Relaxed structures from a DFT study of these cases:
- MoO2Cl2 adsorbed on a full inhibitor layer of pivalic acid (bound by tBuCOOH → C5H9O2* + ½ H2; 3.9 per nm²) on bare TiN(100)
- the reaction MoO2Cl2 → MoO2Cl* + Cl* at a full inhibitor layer of pivalic acid (bound by tBuCOOH → C5H9O2* + ½ H2; 3.9 per nm²) on bare TiN(100)
- the reaction [C5H9O2]* + MoO2Cl2 → Cl* + [C5H9O2]MoO2Cl* at a full inhibitor layer of pivalic acid (bound by tBuCOOH → C5H9O2* + ½ H2; 3.9 per nm²) on bare TiN(100)
- MoO2Cl2 adsorbed on a full inhibitor layer of pivalic acid (bound by tBuCOOH → C5H9O2* + ½ H2; 3.9 per nm²), less one molecule per cell, on bare TiN(100)
- the reaction MoO2Cl2 → MoO2Cl2* (between the inhibitors) at a full inhibitor layer of pivalic acid (bound by tBuCOOH → C5H9O2* + ½ H2; 3.9 per nm²), less one molecule per cell, on bare TiN(100)
- the reaction [C5H9O2]* + MoO2Cl2 → Cl* + [C5H9O2]MoO2Cl* at a full inhibitor layer of pivalic acid (bound by tBuCOOH → C5H9O2* + ½ H2; 3.9 per nm²), less one molecule per cell, on bare TiN(100)

They can include metastable forms and reference structures, such as a clean host or a free molecule. Learned potentials proposed many of the starting structures, and made any amorphous part.

A slab (C30Cl2H54MoN80O14Ti80), relaxed in r2SCAN+rVV10 with the first 80 atoms held:
261
Lattice="13.3585 0 0 0 13.3585 0 0 0 30" pbc="T T F"
N 0 0 6
N 6.679 0 6
Ti 4.676 0.668 6
Ti 11.355 0.668 6
N 2.672 1.336 6
N 9.351 1.336 6
Ti 0.668 2.004 6
Ti 7.347 2.004 6
N 5.343 2.672 6
N 12.023 2.672 6
Ti 3.34 3.34 6
Ti 10.019 3.34 6
N 1.336 4.008 6
N 8.015 4.008 6
Ti 6.011 4.676 6
Ti 12.691 4.676 6
N 4.008 5.343 6
N 10.687 5.343 6
Ti 2.004 6.011 6
Ti 8.683 6.011 6
N 0 6.679 6
N 6.679 6.679 6
Ti 4.676 7.347 6
Ti 11.355 7.347 6
N 2.672 8.015 6
N 9.351 8.015 6
Ti 0.668 8.683 6
Ti 7.347 8.683 6
N 5.343 9.351 6
N 12.023 9.351 6
Ti 3.34 10.019 6
Ti 10.019 10.019 6
N 1.336 10.687 6
N 8.015 10.687 6
Ti 6.011 11.355 6
Ti 12.691 11.355 6
N 4.008 12.023 6
N 10.687 12.023 6
Ti 2.004 12.691 6
Ti 8.683 12.691 6
Ti 0 0 8.112
Ti 6.679 0 8.112
N 4.676 0.668 8.112
N 11.355 0.668 8.112
Ti 2.672 1.336 8.112
Ti 9.351 1.336 8.112
N 0.668 2.004 8.112
N 7.347 2.004 8.112
Ti 5.343 2.672 8.112
Ti 12.023 2.672 8.112
N 3.34 3.34 8.112
N 10.019 3.34 8.112
Ti 1.336 4.008 8.112
Ti 8.015 4.008 8.112
N 6.011 4.676 8.112
N 12.691 4.676 8.112
Ti 4.008 5.343 8.112
Ti 10.687 5.343 8.112
N 2.004 6.011 8.112
N 8.683 6.011 8.112
Ti 0 6.679 8.112
Ti 6.679 6.679 8.112
N 4.676 7.347 8.112
N 11.355 7.347 8.112
Ti 2.672 8.015 8.112
Ti 9.351 8.015 8.112
N 0.668 8.683 8.112
N 7.347 8.683 8.112
Ti 5.343 9.351 8.112
Ti 12.023 9.351 8.112
N 3.34 10.019 8.112
N 10.019 10.019 8.112
Ti 1.336 10.687 8.112
Ti 8.015 10.687 8.112
N 6.011 11.355 8.112
N 12.691 11.355 8.112
Ti 4.008 12.023 8.112
Ti 10.687 12.023 8.112
N 2.004 12.691 8.112
N 8.683 12.691 8.112
N 6.676 0.005 10.242
Ti 4.677 0.681 10.222
Ti 11.368 0.654 10.23
N 2.676 1.324 10.249
N 9.353 1.343 10.241
Ti 0.684 1.977 10.217
Ti 7.338 2.017 10.244
N 12.022 2.668 10.241
Ti 3.355 3.315 10.214
Ti 9.996 3.354 10.221
N 1.332 3.999 10.237
Ti 6.029 4.665 10.238
Ti 12.663 4.678 10.226
N 4.013 5.34 10.237
Ti 2 6.007 10.219
Ti 8.678 6.006 10.242
N 13.352 6.679 10.228
Ti 11.345 7.339 10.222
Ti 4.706 7.356 10.205
N 2.671 8.011 10.227
Ti 0.644 8.702 10.202
Ti 7.342 8.695 10.226
Ti 3.333 10.014 10.234
Ti 6.028 11.344 10.232
Ti 12.705 11.36 10.231
N 4.007 12.02 10.247
Ti 1.985 12.685 10.229
Ti 8.677 12.7 10.21
N 5.346 2.675 10.276
N 8.012 4.01 10.273
N 10.677 5.346 10.267
N 6.687 6.68 10.261
N 9.349 8.025 10.26
N 5.342 9.355 10.25
N 12.011 9.355 10.252
Ti 10.022 10.045 10.261
N 1.338 10.683 10.28
N 8.022 10.694 10.266
N 10.689 12.029 10.254
N 0.003 13.353 10.262
Ti 12.032 2.667 12.229
Ti 1.333 4.01 12.219
Ti 4.005 5.345 12.22
Ti 13.353 6.664 12.218
Ti 2.668 8.004 12.207
N 0.675 8.637 12.247
Ti 4.004 11.996 12.242
N 8.688 12.705 12.246
Ti 6.685 0.032 12.329
N 4.686 0.646 12.287
N 11.385 0.681 12.298
Ti 9.339 1.342 12.319
N 0.672 2.014 12.334
N 10.035 3.327 12.288
N 3.317 3.362 12.299
N 8.671 6.051 12.32
N 4.649 7.33 12.281
N 11.347 7.338 12.333
Ti 9.356 8.051 12.271
N 7.371 8.714 12.295
N 5.992 11.345 12.32
N 12.684 11.355 12.297
Ti 10.695 12.054 12.313
N 2.029 12.665 12.318
Ti 2.682 1.328 12.36
N 7.343 2.016 12.378
Ti 5.324 2.669 12.419
Ti 8.012 4.008 12.414
N 5.999 4.683 12.369
N 12.693 4.668 12.385
Ti 10.674 5.338 12.407
N 2.005 6.003 12.359
Ti 6.69 6.692 12.37
Ti 5.356 9.339 12.353
Ti 11.999 9.361 12.359
N 3.332 10 12.366
N 10.021 10.048 12.413
Ti 1.315 10.64 12.42
Ti 8.003 10.729 12.366
Ti 0.032 13.349 12.442
O 9.581 1.141 14.312
O 2.947 1.443 14.336
O 12.304 9.274 14.315
O 6.752 13.198 14.339
O 8.34 4.206 14.437
O 10.344 5.201 14.427
O 6.491 7.004 14.381
O 5.433 8.973 14.369
O 4.851 2.603 14.508
O 1.037 10.032 14.496
O 7.749 11.226 14.582
O 10.451 12.497 14.648
H 0.548 6.618 14.665
Cl 0.203 13.151 14.734
H 2.01 7.621 14.807
H 3.68 6.221 14.917
C 5.724 7.866 14.905
C 0.075 9.324 14.899
H 4.487 10.987 14.927
C 10.236 0.374 15.039
C 3.779 2.142 14.992
C 9.29 4.801 15.023
C 6.925 12.138 14.982
H 4.358 12.784 14.959
H 12.362 1.901 15.186
H 10.924 2.957 15.262
O 9.354 9.255 15.322
H 2.515 4.341 15.418
C 1.161 7.217 15.354
H 5.113 5.375 15.517
C 4.581 11.885 15.541
H 1.329 3.036 15.615
H 11.911 7.077 15.564
H 3.311 8.771 15.637
Mo 9.723 10.869 15.734
C 11.543 2.256 15.817
C 4.351 6.107 15.777
H 8.187 7.029 15.799
C 0.291 8.296 16.019
C 2.173 3.547 16.085
H 1.537 6.52 16.103
H 9.912 7.147 16.06
C 4.974 7.455 16.162
C 5.991 11.979 16.183
C 10.723 1.047 16.33
H 3.831 11.812 16.332
H 5.912 0.782 16.438
H 8.792 2.051 16.364
C 3.289 2.518 16.393
C 9 6.71 16.443
C 12.38 7.556 16.424
H 1.843 0.89 16.477
H 7.009 4.761 16.483
C 9.129 5.182 16.496
C 3.881 8.444 16.503
H 6.374 9.872 16.46
H 3.757 5.733 16.61
H 11.991 2.774 16.663
H 5.043 3.768 16.742
H 11.277 5.105 16.802
H 11.652 8.206 16.899
Cl 11.676 10.638 16.905
C 9.429 1.479 17.033
H 1.826 4.007 17.014
H 4.278 9.334 16.974
H 1.713 9.631 17.015
C 6.063 13.245 17.04
H 12.45 13.21 16.952
C 2.624 1.331 17.095
C 7.879 4.554 17.101
H 12.659 6.777 17.138
C 6.232 10.765 17.062
O 8.904 11.571 17.054
H 7.958 3.476 17.192
H 6.615 6.526 17.242
H 3.214 7.966 17.213
H 3.352 0.559 17.339
C 4.387 3.095 17.281
C 10.364 4.872 17.345
C 0.935 8.913 17.263
C 11.553 0.301 17.363
H 8.897 0.589 17.364
H 8.828 7.101 17.449
C 5.848 7.267 17.401
H 7.026 13.31 17.541
H 5.003 2.296 17.694
H 10.398 3.834 17.657
H 6.321 8.198 17.708
H 5.364 10.634 17.709
H 7.099 10.896 17.697
H 5.292 13.191 17.811
H 9.667 2.065 17.92
H 1.357 8.125 17.888
H 0.179 9.421 17.854
H 10.97 12.899 17.875
H 2.18 1.68 18.031
H 11.852 1.042 18.11
H 3.941 3.633 18.121
H 7.715 4.961 18.101
H 10.333 5.493 18.243
H 5.208 6.926 18.219

A slab (C30Cl2H54MoN80O14Ti80), relaxed in r2SCAN+rVV10 with the first 80 atoms held:
261
Lattice="13.3585 0 0 0 13.3585 0 0 0 30" pbc="T T F"
N 0 0 6
N 6.679 0 6
Ti 4.676 0.668 6
Ti 11.355 0.668 6
N 2.672 1.336 6
N 9.351 1.336 6
Ti 0.668 2.004 6
Ti 7.347 2.004 6
N 5.343 2.672 6
N 12.023 2.672 6
Ti 3.34 3.34 6
Ti 10.019 3.34 6
N 1.336 4.008 6
N 8.015 4.008 6
Ti 6.011 4.676 6
Ti 12.691 4.676 6
N 4.008 5.343 6
N 10.687 5.343 6
Ti 2.004 6.011 6
Ti 8.683 6.011 6
N 0 6.679 6
N 6.679 6.679 6
Ti 4.676 7.347 6
Ti 11.355 7.347 6
N 2.672 8.015 6
N 9.351 8.015 6
Ti 0.668 8.683 6
Ti 7.347 8.683 6
N 5.343 9.351 6
N 12.023 9.351 6
Ti 3.34 10.019 6
Ti 10.019 10.019 6
N 1.336 10.687 6
N 8.015 10.687 6
Ti 6.011 11.355 6
Ti 12.691 11.355 6
N 4.008 12.023 6
N 10.687 12.023 6
Ti 2.004 12.691 6
Ti 8.683 12.691 6
Ti 0 0 8.112
Ti 6.679 0 8.112
N 4.676 0.668 8.112
N 11.355 0.668 8.112
Ti 2.672 1.336 8.112
Ti 9.351 1.336 8.112
N 0.668 2.004 8.112
N 7.347 2.004 8.112
Ti 5.343 2.672 8.112
Ti 12.023 2.672 8.112
N 3.34 3.34 8.112
N 10.019 3.34 8.112
Ti 1.336 4.008 8.112
Ti 8.015 4.008 8.112
N 6.011 4.676 8.112
N 12.691 4.676 8.112
Ti 4.008 5.343 8.112
Ti 10.687 5.343 8.112
N 2.004 6.011 8.112
N 8.683 6.011 8.112
Ti 0 6.679 8.112
Ti 6.679 6.679 8.112
N 4.676 7.347 8.112
N 11.355 7.347 8.112
Ti 2.672 8.015 8.112
Ti 9.351 8.015 8.112
N 0.668 8.683 8.112
N 7.347 8.683 8.112
Ti 5.343 9.351 8.112
Ti 12.023 9.351 8.112
N 3.34 10.019 8.112
N 10.019 10.019 8.112
Ti 1.336 10.687 8.112
Ti 8.015 10.687 8.112
N 6.011 11.355 8.112
N 12.691 11.355 8.112
Ti 4.008 12.023 8.112
Ti 10.687 12.023 8.112
N 2.004 12.691 8.112
N 8.683 12.691 8.112
N 6.683 0.005 10.247
Ti 11.355 0.65 10.219
Ti 4.684 0.691 10.217
N 2.679 1.33 10.246
Ti 0.683 1.978 10.203
Ti 7.355 2.006 10.236
N 12.02 2.668 10.235
Ti 3.354 3.316 10.198
Ti 9.985 3.333 10.237
N 1.332 4.003 10.224
Ti 6.041 4.659 10.231
Ti 12.663 4.684 10.216
N 4.017 5.342 10.224
Ti 2.004 6.018 10.212
Ti 8.688 6.027 10.244
N 13.348 6.682 10.225
Ti 4.698 7.365 10.198
Ti 11.324 7.352 10.229
N 2.671 8.015 10.216
Ti 0.654 8.696 10.209
Ti 7.355 8.692 10.242
N 12.015 9.357 10.24
Ti 3.341 10.011 10.226
Ti 6.03 11.343 10.224
Ti 12.69 11.371 10.218
N 4.009 12.026 10.239
Ti 1.988 12.698 10.22
Ti 8.691 12.689 10.239
N 0.001 0 10.254
N 9.355 1.331 10.287
N 5.354 2.679 10.265
N 8.018 4.01 10.28
N 10.676 5.339 10.263
N 6.681 6.68 10.263
N 9.341 8.017 10.263
N 5.346 9.354 10.261
N 1.34 10.693 10.256
N 8.021 10.688 10.311
N 10.683 12.006 10.265
Ti 10.01 10 10.386
Ti 12.038 2.678 12.216
Ti 1.338 4.013 12.199
Ti 3.995 5.351 12.196
Ti 0.003 6.637 12.216
Ti 2.653 8.015 12.219
Ti 4.015 12.009 12.23
N 4.678 0.666 12.283
N 11.39 0.682 12.271
N 0.683 2.034 12.291
N 10.04 3.303 12.313
N 3.319 3.373 12.26
N 2.003 5.997 12.348
N 8.652 6.01 12.275
N 4.635 7.329 12.263
N 11.387 7.329 12.312
N 0.69 8.646 12.269
N 7.336 8.712 12.326
Ti 12.098 9.338 12.299
Ti 1.35 10.719 12.338
N 5.957 11.363 12.275
N 12.704 11.371 12.28
N 2.028 12.692 12.333
N 8.681 12.694 12.299
Ti 0.027 0.021 12.435
Ti 6.682 0.079 12.35
Ti 2.682 1.333 12.355
N 7.359 2.019 12.369
Ti 5.32 2.697 12.393
Ti 8.026 4.003 12.435
N 5.999 4.68 12.358
N 12.697 4.666 12.367
Ti 10.69 5.343 12.387
Ti 6.658 6.661 12.379
Ti 5.304 9.303 12.383
N 3.336 10.015 12.357
Ti 10.728 12.036 12.383
Ti 9.399 1.301 12.451
Ti 9.308 8.033 12.534
N 10.048 10.004 12.546
Ti 7.893 10.757 12.458
O 6.719 0.006 14.31
O 2.93 1.606 14.35
O 6.371 6.928 14.34
H 2.296 7.364 14.273
O 4.843 2.762 14.427
O 8.382 4.235 14.434
O 10.426 5.135 14.374
O 9.424 7.743 14.385
O 5.33 8.901 14.44
O 12.406 9.387 14.411
O 1.055 10.343 14.421
O 10.738 12.266 14.357
O 9.809 0.923 14.512
H 0.282 6.479 14.548
O 7.13 11.192 14.533
Cl 0.145 0.176 14.725
Mo 10.282 9.379 14.693
C 0.305 9.422 14.775
H 4.024 12.698 14.789
C 3.741 2.387 14.926
C 6.63 12.258 14.945
C 9.452 4.62 15.001
C 5.809 7.866 14.985
H 2.896 8.903 15.021
C 10.384 13.275 15.038
H 1.742 4.122 15.091
H 4.362 10.946 15.06
H 3.318 4.954 15.18
C 2.307 8.002 15.169
O 9.177 10.41 15.391
C 0.063 6.996 15.496
C 4.325 11.935 15.522
H 12.35 7.138 15.589
C 0.871 8.287 15.616
C 2.606 4.334 15.733
H 2.803 7.384 15.915
H 5.433 1.102 15.973
H 11.695 3.691 16.085
C 5.69 12.312 16.15
H 1.31 2.033 16.249
H 8.963 2.313 16.165
C 3.251 3.023 16.228
H 6.321 5.586 16.266
H 0.379 6.295 16.271
H 7.987 7.532 16.291
H 3.543 11.93 16.286
H 12.373 11.936 16.41
C 9.627 4.369 16.497
C 5.839 7.699 16.502
H 10.923 1.975 16.556
H 2.245 4.908 16.589
H 4.624 5.926 16.592
H 7.482 9.164 16.596
C 10.604 13.198 16.555
C 5.594 0.351 16.737
H 5.272 3.677 16.702
H 4.423 9.368 16.75
H 7.74 3.381 16.821
C 11.134 4.295 16.798
H 11.544 5.304 16.767
C 5.644 6.224 16.831
H 8.759 12.113 16.83
H 8.551 0.514 16.89
H 12.368 1.044 16.912
C 2.171 2.178 16.899
C 8.801 3.131 16.86
C 7.278 8.129 16.853
Cl 10.825 8.525 16.889
H 6.25 10.367 16.858
H 10.901 11.061 16.89
C 11.444 11.995 16.978
C 11.292 1.101 17.066
H 9.559 6.466 17.086
C 0.908 8.816 17.066
H 1.561 9.688 17.126
H 2.553 1.19 17.16
C 4.379 3.322 17.212
C 9.202 13.048 17.167
H 6.502 0.619 17.279
H 8.019 5.601 17.274
C 4.782 8.492 17.282
C 6.071 11.352 17.255
H 4.766 0.365 17.449
C 9.096 5.52 17.35
H 13.27 9.082 17.414
H 3.924 7.862 17.512
H 1.307 8.035 17.716
H 4.639 2.433 17.781
H 1.848 2.674 17.817
H 11.289 3.891 17.799
H 6.97 11.687 17.771
H 9.043 2.806 17.873
H 4.054 4.084 17.923
H 5.794 6.057 17.9
H 7.456 7.988 17.922
H 5.263 11.295 17.988
H 11.699 12.116 18.035
H 11.098 1.214 18.136
H 5.198 8.822 18.235
H 9.289 13.018 18.257
H 9.344 5.301 18.393

A slab (C30Cl2H54MoN80O14Ti80, net moment 0.9 μB), relaxed in r2SCAN+rVV10 with the first 80 atoms held:
261
Lattice="13.3585 0 0 0 13.3585 0 0 0 30" pbc="T T F"
N 0 0 6
N 6.679 0 6
Ti 4.676 0.668 6
Ti 11.355 0.668 6
N 2.672 1.336 6
N 9.351 1.336 6
Ti 0.668 2.004 6
Ti 7.347 2.004 6
N 5.343 2.672 6
N 12.023 2.672 6
Ti 3.34 3.34 6
Ti 10.019 3.34 6
N 1.336 4.008 6
N 8.015 4.008 6
Ti 6.011 4.676 6
Ti 12.691 4.676 6
N 4.008 5.343 6
N 10.687 5.343 6
Ti 2.004 6.011 6
Ti 8.683 6.011 6
N 0 6.679 6
N 6.679 6.679 6
Ti 4.676 7.347 6
Ti 11.355 7.347 6
N 2.672 8.015 6
N 9.351 8.015 6
Ti 0.668 8.683 6
Ti 7.347 8.683 6
N 5.343 9.351 6
N 12.023 9.351 6
Ti 3.34 10.019 6
Ti 10.019 10.019 6
N 1.336 10.687 6
N 8.015 10.687 6
Ti 6.011 11.355 6
Ti 12.691 11.355 6
N 4.008 12.023 6
N 10.687 12.023 6
Ti 2.004 12.691 6
Ti 8.683 12.691 6
Ti 0 0 8.112
Ti 6.679 0 8.112
N 4.676 0.668 8.112
N 11.355 0.668 8.112
Ti 2.672 1.336 8.112
Ti 9.351 1.336 8.112
N 0.668 2.004 8.112
N 7.347 2.004 8.112
Ti 5.343 2.672 8.112
Ti 12.023 2.672 8.112
N 3.34 3.34 8.112
N 10.019 3.34 8.112
Ti 1.336 4.008 8.112
Ti 8.015 4.008 8.112
N 6.011 4.676 8.112
N 12.691 4.676 8.112
Ti 4.008 5.343 8.112
Ti 10.687 5.343 8.112
N 2.004 6.011 8.112
N 8.683 6.011 8.112
Ti 0 6.679 8.112
Ti 6.679 6.679 8.112
N 4.676 7.347 8.112
N 11.355 7.347 8.112
Ti 2.672 8.015 8.112
Ti 9.351 8.015 8.112
N 0.668 8.683 8.112
N 7.347 8.683 8.112
Ti 5.343 9.351 8.112
Ti 12.023 9.351 8.112
N 3.34 10.019 8.112
N 10.019 10.019 8.112
Ti 1.336 10.687 8.112
Ti 8.015 10.687 8.112
N 6.011 11.355 8.112
N 12.691 11.355 8.112
Ti 4.008 12.023 8.112
Ti 10.687 12.023 8.112
N 2.004 12.691 8.112
N 8.683 12.691 8.112
N 6.674 0.005 10.243
Ti 4.681 0.684 10.226
Ti 11.359 0.663 10.217
N 2.676 1.327 10.245
Ti 0.682 1.977 10.21
N 12.02 2.671 10.235
Ti 3.359 3.316 10.217
Ti 9.985 3.343 10.234
N 1.334 4.002 10.235
Ti 12.663 4.679 10.216
N 4.021 5.338 10.239
Ti 2.01 6.012 10.223
N 13.349 6.682 10.227
Ti 4.704 7.354 10.215
Ti 11.322 7.355 10.224
N 2.674 8.012 10.226
Ti 0.656 8.701 10.196
Ti 7.357 8.676 10.229
N 12.017 9.356 10.244
Ti 3.337 10.009 10.232
Ti 10.013 10.014 10.238
N 8.013 10.69 10.245
Ti 6.01 11.34 10.23
Ti 12.701 11.366 10.217
N 4.005 12.022 10.24
Ti 1.989 12.692 10.226
Ti 8.673 12.708 10.204
N 9.351 1.339 10.266
Ti 7.345 2.016 10.264
N 5.352 2.676 10.285
N 8.019 4.014 10.301
Ti 6.042 4.66 10.256
N 10.678 5.345 10.258
Ti 8.691 6.026 10.261
N 6.689 6.672 10.265
N 9.347 8.025 10.288
N 5.344 9.348 10.263
N 1.339 10.69 10.256
N 10.683 12.02 10.253
N 13.357 13.357 10.257
Ti 12.031 2.677 12.218
Ti 1.338 4.009 12.215
Ti 4.008 5.353 12.226
Ti 13.355 6.655 12.204
Ti 2.652 8.011 12.226
N 0.684 8.648 12.233
Ti 4.023 11.99 12.245
N 8.678 12.683 12.24
Ti 6.692 0.047 12.325
N 4.684 0.65 12.29
N 11.369 0.668 12.279
Ti 2.662 1.31 12.349
N 0.668 2.019 12.317
N 10.042 3.301 12.299
N 3.316 3.362 12.297
N 8.691 6.055 12.346
N 4.654 7.323 12.298
N 11.358 7.353 12.345
N 7.344 8.717 12.281
Ti 12.04 9.353 12.333
N 10.035 10.066 12.323
Ti 7.946 10.736 12.297
N 5.978 11.341 12.304
N 12.674 11.369 12.277
Ti 10.682 12.01 12.289
N 2.007 12.678 12.341
Ti 13.344 0.007 12.436
Ti 9.382 1.289 12.383
N 7.356 2.01 12.416
Ti 5.306 2.673 12.429
N 6.01 4.676 12.389
N 12.703 4.67 12.354
Ti 10.691 5.37 12.375
N 1.998 6 12.364
Ti 6.715 6.679 12.378
Ti 5.335 9.294 12.379
N 3.337 10.002 12.354
Ti 1.327 10.714 12.366
Ti 8.048 3.98 12.461
Ti 9.352 8.103 12.528
O 2.88 1.42 14.334
O 10.565 5.113 14.348
O 12.48 9.274 14.301
O 6.788 13.158 14.326
O 9.682 0.813 14.391
O 6.628 6.979 14.37
H 1.793 7.355 14.363
O 9.24 8.682 14.429
O 1.046 10.405 14.361
O 4.754 2.625 14.526
O 8.531 4.196 14.534
O 5.379 8.83 14.488
H 4.224 12.672 14.536
O 7.495 11.069 14.582
H 4.358 10.861 14.705
Cl 13.229 0.01 14.759
H 3.838 6.303 14.833
C 0.257 9.513 14.795
O 10.128 12.013 14.762
H 2.792 8.778 14.863
C 3.665 2.173 14.984
C 9.576 4.701 15.037
C 5.834 7.759 14.981
C 6.766 12.073 14.95
H 2.522 4.46 15.19
C 2.086 8.013 15.193
C 4.368 11.823 15.219
C 10.009 13.25 15.165
H 12.892 6.944 15.272
H 1.237 3.251 15.394
H 5.118 5.202 15.351
Mo 9.32 10.138 15.515
C 4.449 5.995 15.687
C 2.088 3.735 15.882
H 2.569 7.369 15.912
C 0.832 8.588 15.855
H 3.514 11.842 15.9
H 8.568 6.833 15.967
C 5.675 12.025 16.034
H 5.543 0.849 16.063
H 10.351 2.362 16.069
H 10.298 7.042 16.104
C 13.318 7.381 16.183
H 11.91 1.563 16.329
C 3.097 2.642 16.328
C 5.276 7.161 16.276
H 1.499 1.162 16.353
H 11.825 5.352 16.408
C 9.69 5.016 16.531
H 3.785 5.605 16.453
C 9.44 6.54 16.543
C 10.191 0.278 16.628
H 8.18 1.119 16.599
H 6.924 5.81 16.583
H 3.956 8.886 16.646
H 6.011 9.977 16.618
C 10.88 1.634 16.678
H 0.576 6.619 16.667
C 5.549 0.009 16.753
H 4.969 3.685 16.781
H 1.715 4.277 16.755
H 12.489 7.616 16.841
Cl 11.155 9.568 16.813
H 7.761 4.042 16.865
O 8.376 10.042 16.896
H 1.9 10.193 16.853
C 2.258 1.564 17.02
H 11.901 12.345 17.003
C 11.119 4.851 17.064
C 1.208 9.388 17.106
C 5.794 10.934 17.073
C 8.767 0.409 17.181
H 11.426 3.818 17.171
C 6.341 6.522 17.152
C 4.466 8.091 17.177
H 8.27 12.794 17.176
C 4.175 3.145 17.288
H 4.614 13.352 17.311
H 2.869 0.738 17.381
C 8.696 4.232 17.389
H 6.347 0.155 17.477
C 10.975 12.655 17.484
H 9.327 6.886 17.573
H 7.003 7.272 17.584
H 0.321 9.825 17.562
H 4.846 10.866 17.611
H 10.886 1.97 17.716
H 9.11 3.266 17.672
H 3.727 7.503 17.727
H 10.397 11.769 17.733
H 4.629 2.302 17.809
H 1.685 8.732 17.836
H 6.576 11.156 17.797
H 1.765 2.012 17.888
H 5.12 8.547 17.916
H 3.731 3.796 18.046
H 11.174 5.325 18.048
H 5.847 5.991 17.97
H 8.81 0.747 18.22
H 8.477 4.782 18.305
H 11.221 13.151 18.426
